Relaxed structures: BiTeCl on Bi2Te2Se

In the stack, the two sheets are strained by up to about 3% to share a cell.

The stack (Bi21Cl7Se7Te21), relaxed in r2SCAN+rVV10:
56
Lattice="11.2917 0 0 -5.6459 9.7789 0 0 0 28.086" pbc="T T F"
Te 0 0 6.987
Te 7.259 1.397 6.989
Te 3.226 2.793 6.989
Te -0.807 4.191 6.988
Te 6.452 5.588 6.989
Te 2.42 6.985 6.988
Te -1.613 8.382 6.988
Bi 4.84 0.93 8.756
Bi 0.807 2.33 8.758
Bi 8.067 3.726 8.756
Bi 4.03 5.123 8.757
Bi 0 6.519 8.76
Bi -4.032 7.916 8.758
Bi 3.225 9.313 8.758
Se 2.42 0.466 10.622
Se 9.677 1.864 10.621
Se 5.646 3.259 10.624
Se 1.611 4.654 10.616
Se -2.421 6.057 10.618
Se 4.84 7.449 10.621
Se 0.811 8.849 10.619
Bi -0.001 0.002 12.481
Bi 7.258 1.399 12.492
Bi 3.229 2.794 12.492
Bi -0.807 4.19 12.495
Bi 6.451 5.585 12.488
Bi 2.419 6.986 12.494
Bi -1.611 8.382 12.49
Te -4.023 7.923 14.235
Te 4.836 0.939 14.266
Te 0.793 2.332 14.252
Te 8.068 3.724 14.27
Te 4.039 5.119 14.265
Te 0.002 6.521 14.271
Te 3.223 9.298 14.252
Cl 9.186 0.652 17.719
Cl 1.941 2.027 17.72
Cl 5.952 3.431 17.694
Cl -1.303 4.821 17.697
Cl 2.721 6.233 17.701
Cl 6.749 7.612 17.74
Cl -0.496 9.009 17.702
Bi 0.308 0.171 19.327
Bi 4.343 1.569 19.315
Bi 8.375 2.963 19.314
Bi 1.116 4.363 19.318
Bi 5.15 5.757 19.319
Bi -2.106 7.154 19.32
Bi 1.921 8.55 19.318
Te 6.764 1.101 21.074
Te -0.497 2.5 21.074
Te 3.535 3.894 21.074
Te 7.568 5.293 21.074
Te 0.31 6.689 21.074
Te 4.342 8.086 21.074
Te -2.915 9.482 21.073
